Relaxed structures: Im-3m Mo(110) on R-3m RbNdO2(10-14)

12 cells of Mo(110) on 3 of RbNdO2(10-14), with [1-12] along [20-2-1]; the film is strained by +0.5% and −0.1% in the plane and −0.1% along its normal. The learned potential PET-MAD placed the film on the substrate, for up to three pairs of terminations. DFT then relaxed up to 6 Å on each side of the interface, with the rest of the substrate held and the rest of the film rigid, and the same atoms of each slab alone.

The interface (Mo72Nd21O42Rb21), relaxed in r2SCAN+rVV10:
156
Lattice="0 7.7528 0 -10.9017 0 0 0 0 44.8" pbc="T T F"
Rb -10.897 5.156 7.12
Rb -7.263 5.156 7.12
Rb -3.629 5.156 7.12
O -9.087 7.481 7.347
O -5.453 7.481 7.347
O -1.819 7.481 7.347
Nd -7.27 1.206 7.47
Nd -3.636 1.206 7.47
Nd -0.003 1.206 7.47
O -9.086 2.878 7.663
O -5.452 2.878 7.663
O -1.818 2.878 7.663
O -10.9 1.465 9.819
O -7.267 1.465 9.819
O -3.633 1.465 9.819
Nd -9.088 3.103 10.048
Nd -5.454 3.103 10.048
Nd -1.82 3.103 10.048
Rb -9.081 6.901 10.102
Rb -5.447 6.901 10.102
Rb -1.813 6.901 10.102
O -7.268 4.665 10.329
O -3.634 4.665 10.329
O 0 4.665 10.329
O -9.085 3.244 12.57
O -5.451 3.244 12.57
O -1.817 3.244 12.57
Rb -7.268 0.94 12.806
Rb -3.634 0.94 12.806
Rb 0 0.94 12.806
Nd -7.268 4.816 12.806
Nd -3.634 4.816 12.806
Nd 0 4.816 12.806
O -9.085 6.388 13.041
O -5.451 6.388 13.041
O -1.817 6.388 13.041
O -7.268 4.948 15.216
O -3.634 4.948 15.216
O 0 4.948 15.216
Rb -9.085 2.643 15.452
Rb -5.451 2.643 15.452
Rb -1.817 2.643 15.452
Nd -9.085 6.519 15.452
Nd -5.451 6.519 15.452
Nd -1.817 6.519 15.452
O -7.268 0.338 15.688
O -3.634 0.338 15.688
O 0 0.338 15.688
O -9.085 6.651 17.862
O -5.451 6.651 17.862
O -1.817 6.651 17.862
Nd -7.268 0.47 18.098
Nd -3.634 0.47 18.098
Nd 0 0.47 18.098
Rb -7.268 4.346 18.098
Rb -3.634 4.346 18.098
Rb 0 4.346 18.098
O -9.085 2.042 18.334
O -5.451 2.042 18.334
O -1.817 2.042 18.334
O -7.269 0.6 20.507
O -3.612 0.604 20.504
O -0.014 0.607 20.507
Nd -9.088 2.179 20.738
Nd -5.441 2.174 20.736
Rb -1.817 6.091 20.704
Nd -1.814 2.216 20.774
Rb -9.06 6.032 20.845
Rb -5.472 6.024 20.86
O -7.263 3.726 21.123
O -10.892 3.813 21.155
O -3.64 3.806 21.176
O -5.37 2.116 23.039
O -9.159 2.159 23.052
O -1.804 2.247 23.071
Rb -10.847 0.007 23.473
Rb -7.284 7.564 23.486
Rb -3.69 7.688 23.479
Nd -7.257 3.444 23.583
Nd -3.679 3.531 23.64
Nd -10.834 3.609 23.616
O -8.905 5.13 24.12
O -5.649 5.139 24.134
O -1.77 4.399 25.122
Mo -8.835 5.232 26.11
Mo -5.812 5.165 26.14
Mo -1.48 2.615 26.53
Mo -9.611 2.568 26.626
Mo -3.25 5.128 26.581
Mo -0.507 5.247 26.607
Mo -10.565 0.042 26.676
Mo -7.851 0.022 26.677
Mo -5.104 0.021 26.705
Mo -2.372 0.072 26.69
Mo -6.87 2.635 26.671
Mo -4.239 2.553 26.684
Mo -10.506 3.924 28.696
Mo -7.782 3.948 28.709
Mo -2.359 3.898 28.75
Mo -6.96 6.454 28.71
Mo -8.713 1.326 28.76
Mo -5.99 1.308 28.793
Mo -3.247 1.317 28.788
Mo -0.543 1.321 28.783
Mo -5.085 3.91 28.773
Mo -9.637 6.494 28.776
Mo -4.233 6.46 28.754
Mo -1.472 6.48 28.762
Mo -10.537 0.026 30.982
Mo -7.816 0.029 30.985
Mo -5.096 0.022 30.969
Mo -2.372 0.026 30.988
Mo -9.616 2.622 30.974
Mo -6.907 2.615 30.977
Mo -4.178 2.626 30.987
Mo -1.439 2.619 30.979
Mo -8.724 5.198 30.973
Mo -6.005 5.195 30.981
Mo -3.271 5.194 30.988
Mo -0.55 5.197 30.975
Mo -8.721 1.322 33.199
Mo -5.996 1.322 33.199
Mo -3.27 1.322 33.199
Mo -0.545 1.322 33.199
Mo -10.538 3.906 33.199
Mo -7.813 3.906 33.199
Mo -5.087 3.906 33.199
Mo -2.362 3.906 33.199
Mo -9.63 6.49 33.199
Mo -6.904 6.49 33.199
Mo -4.179 6.49 33.199
Mo -1.453 6.49 33.199
Mo -10.534 0.028 35.42
Mo -7.809 0.028 35.42
Mo -5.083 0.028 35.42
Mo -2.358 0.028 35.42
Mo -9.626 2.613 35.42
Mo -6.9 2.613 35.42
Mo -4.175 2.613 35.42
Mo -1.449 2.613 35.42
Mo -8.717 5.197 35.42
Mo -5.992 5.197 35.42
Mo -3.266 5.197 35.42
Mo -0.541 5.197 35.42
Mo -8.718 1.322 37.537
Mo -5.993 1.322 37.537
Mo -3.268 1.322 37.537
Mo -0.542 1.322 37.537
Mo -10.535 3.906 37.537
Mo -7.81 3.906 37.537
Mo -5.084 3.906 37.537
Mo -2.359 3.906 37.537
Mo -9.627 6.491 37.537
Mo -6.901 6.491 37.537
Mo -4.176 6.491 37.537
Mo -1.45 6.491 37.537

The strained slab of Im-3m Mo(110) alone (Mo72), relaxed in r2SCAN+rVV10:
72
Lattice="0 7.7528 0 -10.9017 0 0 0 0 24" pbc="T T F"
Mo -10.534 0.126 6.535
Mo -7.808 0.126 6.535
Mo -5.083 0.126 6.535
Mo -2.357 0.126 6.535
Mo -9.625 2.71 6.535
Mo -6.9 2.71 6.535
Mo -4.174 2.71 6.535
Mo -1.449 2.71 6.535
Mo -8.716 5.294 6.535
Mo -5.991 5.294 6.535
Mo -3.266 5.294 6.535
Mo -0.54 5.294 6.535
Mo -8.717 1.418 8.647
Mo -5.992 1.418 8.647
Mo -3.266 1.418 8.647
Mo -0.541 1.418 8.647
Mo -10.534 4.002 8.647
Mo -7.808 4.002 8.647
Mo -5.083 4.002 8.647
Mo -2.358 4.002 8.647
Mo -9.625 6.587 8.647
Mo -6.9 6.587 8.647
Mo -4.175 6.587 8.647
Mo -1.449 6.587 8.647
Mo -10.534 0.127 10.88
Mo -7.809 0.127 10.88
Mo -5.083 0.127 10.88
Mo -2.358 0.127 10.88
Mo -9.626 2.711 10.88
Mo -6.9 2.711 10.88
Mo -4.175 2.711 10.88
Mo -1.449 2.711 10.88
Mo -8.717 5.295 10.88
Mo -5.992 5.295 10.88
Mo -3.266 5.295 10.88
Mo -0.541 5.295 10.88
Mo -8.718 1.419 13.103
Mo -5.993 1.419 13.103
Mo -3.267 1.419 13.103
Mo -0.542 1.419 13.103
Mo -10.535 4.003 13.103
Mo -7.81 4.003 13.103
Mo -5.084 4.003 13.103
Mo -2.359 4.003 13.103
Mo -9.627 6.588 13.103
Mo -6.901 6.588 13.103
Mo -4.176 6.588 13.103
Mo -1.45 6.588 13.103
Mo -10.531 0.126 15.325
Mo -7.806 0.126 15.325
Mo -5.08 0.126 15.325
Mo -2.355 0.126 15.325
Mo -9.623 2.71 15.325
Mo -6.897 2.71 15.325
Mo -4.172 2.71 15.325
Mo -1.446 2.71 15.325
Mo -8.714 5.294 15.325
Mo -5.989 5.294 15.325
Mo -3.263 5.294 15.325
Mo -0.538 5.294 15.325
Mo -8.715 1.419 17.441
Mo -5.99 1.419 17.441
Mo -3.264 1.419 17.441
Mo -0.539 1.419 17.441
Mo -10.532 4.004 17.441
Mo -7.807 4.004 17.441
Mo -5.081 4.004 17.441
Mo -2.356 4.004 17.441
Mo -9.624 6.588 17.441
Mo -6.898 6.588 17.441
Mo -4.173 6.588 17.441
Mo -1.448 6.588 17.441
